Relaxed structures from a DFT study of a regular O atom near the interface of amorphous SiO2 on amorphous InGaZnO4

They can include metastable forms and reference structures, such as a clean host or a free molecule. Learned potentials proposed many of the starting structures, and made any amorphous part.

A reaction's end (Ga20HIn20O150Si35Zn20, charge +1), relaxed in HSE06:
246
Lattice="11 0 0 0 11 0 0 0 26.3236" pbc="T T T"
O 6.873 4.552 0.02
O 4.742 10.314 0.03
Si 9.311 10.082 0.092
O 7.621 9.971 0.178
O 9.76 0.551 0.404
O 6.706 1.898 0.412
O 1.556 7.491 0.522
Zn 8.838 2.148 0.56
O 4.637 3.768 0.559
Zn 0.441 5.808 0.573
Ga 6.263 0.157 0.709
O 2.151 2.497 0.71
O 2.114 10.439 0.807
In 5.394 5.805 0.927
O 9.54 6.045 1.007
O 6.663 7.451 1.116
O 9.996 9.05 1.166
In 8.63 7.603 1.879
Ga 0.92 8.736 1.899
Zn 2.994 3.873 1.953
In 1.883 1.008 2.181
O 9.057 3.22 2.152
O 1.05 4.737 2.182
O 6.027 10.791 2.473
O 4.305 5.418 2.676
Zn 4.582 9.401 2.703
Ga 10.684 3.616 2.847
O 2.695 8.474 2.842
O 10.962 7.5 3.09
O 0.725 10.27 3.114
O 5.987 2.85 3.194
O 0.448 2.026 3.326
O 3.484 10.945 3.341
O 3.122 2.539 3.418
Zn 7.846 2.492 3.418
Zn 3.646 7.002 3.744
O 8.156 8.562 3.652
Ga 5.532 4.517 3.796
Zn 7.39 10.309 3.838
O 6.995 5.622 3.915
Zn 0.802 5.915 3.867
In 5.01 1.212 3.992
O 8.536 0.853 4.221
O 5.12 8.233 4.248
Ga 2.213 9.86 4.154
O 10.34 4.541 4.479
In 10.615 0.623 4.632
Zn 6.821 7.411 4.827
In 9.943 8.171 4.776
O 2.395 6.157 4.945
Ga 2.516 2.212 5.135
O 6.15 10.913 5.26
O 1.711 0.565 5.386
In 8.399 4.962 5.351
O 4.735 4.593 5.457
O 7.277 3.195 5.608
O 2.599 9.025 5.712
O 10.542 9.849 5.716
O 8.572 6.971 5.828
O 4.213 1.89 5.874
Zn 5.034 9.331 5.944
O 0.17 7.034 6.128
O 1.837 3.564 6.238
In 7.897 1.263 6.328
O 10.085 1.87 6.291
Zn 10.845 3.662 6.29
Ga 3.118 4.976 6.283
Ga 1.882 7.527 6.508
Ga 5.632 3.546 6.727
O 6.196 7.956 6.933
In 1.946 10.494 7.236
O 9.428 4.801 7.278
O 8.154 10.525 7.434
O 2.972 6.377 7.454
Ga 9.995 6.638 7.516
O 4.226 10.166 7.536
Ga 4.453 0.992 7.583
O 6.081 1.851 7.581
Zn 10.014 9.836 7.579
O 6.556 4.928 7.687
Ga 7.504 8.853 7.834
O 3.956 3.885 7.897
O 2.707 1.255 8.163
O 1.588 8.635 8.204
Zn 10.33 1.667 8.31
O 9.187 8.139 8.262
O 8.445 2.234 8.414
Zn 5.682 6.64 8.368
Ga 2.364 3.009 8.459
O 0.274 10.984 8.459
Ga 7.961 4.038 8.55
O 0.54 3.251 8.752
O 0.337 6.176 8.818
Ga 6.741 1.523 9.357
In 2.284 6.969 9.398
O 4.346 7.644 9.506
O 6.806 9.142 9.537
In 4.71 9.64 9.636
O 4.986 0.73 9.673
Ga 10.78 4.675 9.666
Zn 4.79 4.087 9.793
O 6.589 3.329 9.914
O 8.945 4.814 9.929
Zn 0.916 9.63 9.978
O 3.086 3.009 10.261
O 6.32 6.171 10.425
O 3.499 5.56 10.582
In 8.317 9.796 10.746
O 7.635 0.769 10.77
O 2.855 10.114 10.759
O 10.302 10.318 10.89
In 3.177 1.112 11.018
O 1.398 7.976 11.116
Ga 7.946 5.805 11.177
Ga 4.797 6.745 11.291
O 0.516 4.94 11.359
O 9.784 2.442 11.482
Zn 2.371 4.285 11.533
O 9.064 7.183 11.614
In 7.751 2.669 11.745
Ga 10.62 0.848 11.898
O 1.311 1.534 12.053
O 4.755 8.46 12.097
O 5.762 2.477 12.359
In 0.15 6.867 12.356
Zn 10.544 3.805 12.628
O 7.628 4.616 12.551
In 2.712 8.881 12.718
O 7.531 9.525 12.664
O 3.653 1.121 13.094
O 4.607 5.714 13.093
Zn 8.507 7.979 13.287
O 2.203 6.83 13.417
O 2.498 4.164 13.469
Ga 5.777 9.225 13.505
O 9.954 10.987 13.473
Si 5.16 1.542 13.562
O 5.977 0.138 13.721
Zn 7.945 0.21 13.689
O 10.182 5.487 13.71
O 10.358 8.301 13.75
O 1.368 10.007 13.806
In 5.992 4.224 13.85
Si 3.16 5.611 13.912
In 1.961 2.081 14.019
O 8.272 2.092 14.02
O 10.897 2.711 14.186
Si 10.835 9.79 14.192
O 6.889 7.84 14.429
O 4.162 9.187 14.545
O 5.157 2.572 14.779
Si 9.508 2.492 14.998
Si 9.889 5.319 15.262
O 6.586 5.329 15.427
O 3.491 5.625 15.5
O 9.144 3.963 15.638
Si 7.04 6.792 15.65
O 8.814 6.62 15.778
O 10.331 9.891 15.753
O 2.144 2.044 15.99
Si 4.102 9.701 16.096
O 9.792 1.459 16.199
O 0.165 5.63 16.157
H 9.307 7.362 16.165
O 5.428 10.586 16.326
O 2.793 10.548 16.474
O 7.93 10.731 16.561
Si 9.535 10.946 16.693
Si 3.662 5.107 17.03
O 6.648 7.45 17.045
Si 2.517 1.016 17.142
O 4.497 3.753 17.073
O 4.218 8.476 17.133
Si 6.543 0.183 17.303
O 6.364 1.783 17.429
O 2.18 4.933 17.673
Si 0.666 5.469 17.687
Si 5.262 7.531 17.909
O 3.831 1.433 18.005
Si 5.016 2.529 17.964
O 4.515 6.117 17.967
O 1.322 0.913 18.221
O 10.002 10.71 18.206
O 0.583 6.975 18.283
O 10.654 4.505 18.494
O 6.466 10.552 18.786
Si 10.984 0.684 19.059
O 10.125 2.037 19.27
O 5.767 8.09 19.341
O 5.375 3.087 19.442
O 2.603 8.086 19.621
Si 1.156 7.371 19.737
Si 10.376 3.539 19.768
Si 5.867 9.611 19.943
O 4.334 9.94 20.354
O 0.338 0.023 20.475
O 3.137 4.008 20.453
O 0.167 8.391 20.498
O 1.329 6 20.555
O 0.679 3.488 20.705
Si 4.715 3.836 20.693
O 9.127 4.071 20.664
O 5.284 5.342 20.89
Si 3.331 8.799 20.89
Si 1.786 4.562 21.109
Si 0.621 9.708 21.348
O 6.722 9.774 21.285
O 2.182 9.538 21.743
O 4.051 7.629 21.752
O 4.96 2.986 22.039
Si 5.023 6.386 22.093
Si 8.822 3.957 22.252
O 6.473 6.966 22.444
O 7.538 3.028 22.515
O 1.926 4.736 22.697
O 10.824 9.81 22.722
O 8.896 8.04 22.834
Si 6.761 10.366 22.808
O 6.083 0.828 22.904
O 8.544 5.414 22.944
Si 6.118 2.426 23.008
O 10.152 3.425 22.991
O 8.341 10.606 23.108
Si 7.866 6.868 23.207
O 4.378 5.549 23.347
Si 9.432 9.466 23.412
Si 2.926 5.052 23.908
O 6.101 9.364 23.862
O 5.796 2.901 24.523
Si 10.553 3.455 24.563
O 2.374 6.331 24.749
O 0.717 2.368 24.818
O 2.962 3.68 24.779
O 7.604 6.893 24.816
O 9.686 9.402 24.994
O 2.958 0.913 25.102
O 2.827 9.079 25.073
O 10.875 4.943 25.164
O 9.117 3.19 25.307
Si 2.227 2.36 25.416
In 6.204 8.434 25.633
In 8.696 5.266 25.666
Si 2.756 7.576 25.715
Si 3.145 10.475 25.881
Si 5.945 3.22 26.098
O 4.31 7.288 26.197
